Relaxed structures: Ti(0001) on CaF2(110) (fluorite structure)

The metal film is strained to fit the substrate, and the learned potential PET-MAD placed it. DFT then relaxed the substrate's upper half and the film's two nearest planes, with the rest of the film rigid.

The substrate's slab alone (20 Ca and 40 F atoms), relaxed in r2SCAN+rVV10:
60
Lattice="7.6596 0 0 0 10.8323 0 0 0 28.4226" pbc="T T F"
F 1.915 1.294 5.5
F 5.745 1.294 5.5
F 1.915 4.127 5.501
F 5.745 4.127 5.501
F 1.915 6.711 5.5
F 5.745 6.711 5.5
F 1.915 9.543 5.501
F 5.745 9.543 5.501
Ca 0 0.002 5.657
Ca 3.83 0.002 5.657
Ca 0 5.419 5.657
Ca 3.83 5.419 5.657
F 0 1.362 7.443
F 3.83 1.362 7.443
Ca 1.915 2.71 7.361
Ca 5.745 2.71 7.361
F 0 4.058 7.443
F 3.83 4.058 7.443
F 0 6.779 7.443
F 3.83 6.779 7.443
Ca 1.915 8.126 7.361
Ca 5.745 8.126 7.361
F 0 9.475 7.443
F 3.83 9.475 7.443
Ca 0 0 9.341
Ca 3.83 0 9.341
F 1.915 1.354 9.341
F 5.745 1.354 9.341
F 1.915 4.062 9.341
F 5.745 4.062 9.341
Ca 0 5.416 9.341
Ca 3.83 5.416 9.341
F 1.915 6.77 9.341
F 5.745 6.77 9.341
F 1.915 9.478 9.341
F 5.745 9.478 9.341
F 0 1.36 11.239
F 3.83 1.36 11.239
F 0 4.056 11.239
F 3.83 4.056 11.239
F 0 6.776 11.239
F 3.83 6.776 11.239
F 0 9.473 11.239
F 3.83 9.473 11.239
Ca 1.915 2.708 11.322
Ca 5.745 2.708 11.322
Ca 1.915 8.125 11.322
Ca 5.745 8.125 11.322
Ca 0 0.001 13.025
Ca 3.83 0.001 13.025
Ca 0 5.417 13.025
Ca 3.83 5.417 13.025
F 1.915 1.293 13.18
F 5.745 1.293 13.18
F 1.915 4.126 13.18
F 5.744 4.126 13.18
F 1.915 6.71 13.18
F 5.745 6.71 13.18
F 1.915 9.542 13.18
F 5.744 9.542 13.18

The strained film alone (44 Ti atoms), relaxed in r2SCAN+rVV10:
44
Lattice="7.6596 0 0 0 10.8323 0 0 0 28.4226" pbc="T T F"
Ti 7.185 0.492 15.569
Ti 2.311 1.476 15.569
Ti 5.096 2.461 15.569
Ti 0.222 3.446 15.569
Ti 3.007 4.431 15.569
Ti 5.792 5.415 15.569
Ti 0.918 6.4 15.569
Ti 3.703 7.385 15.569
Ti 6.489 8.37 15.569
Ti 1.614 9.354 15.569
Ti 4.4 10.339 15.569
Ti 5.434 0.775 17.705
Ti 0.559 1.76 17.705
Ti 3.345 2.745 17.705
Ti 6.13 3.73 17.705
Ti 1.256 4.714 17.705
Ti 4.041 5.699 17.705
Ti 6.827 6.684 17.705
Ti 1.952 7.669 17.705
Ti 4.738 8.653 17.705
Ti 7.523 9.638 17.705
Ti 2.649 10.623 17.705
Ti 7.267 0.545 20.092
Ti 2.393 1.53 20.092
Ti 5.178 2.515 20.092
Ti 0.303 3.5 20.092
Ti 3.089 4.484 20.092
Ti 5.874 5.469 20.092
Ti 1 6.454 20.092
Ti 3.785 7.439 20.092
Ti 6.571 8.423 20.092
Ti 1.696 9.408 20.092
Ti 4.482 10.393 20.092
Ti 5.642 0.874 22.405
Ti 0.768 1.858 22.405
Ti 3.553 2.843 22.405
Ti 6.338 3.828 22.405
Ti 1.464 4.813 22.405
Ti 4.249 5.797 22.405
Ti 7.035 6.782 22.405
Ti 2.161 7.767 22.405
Ti 4.946 8.752 22.405
Ti 0.072 9.736 22.405
Ti 2.857 10.721 22.405
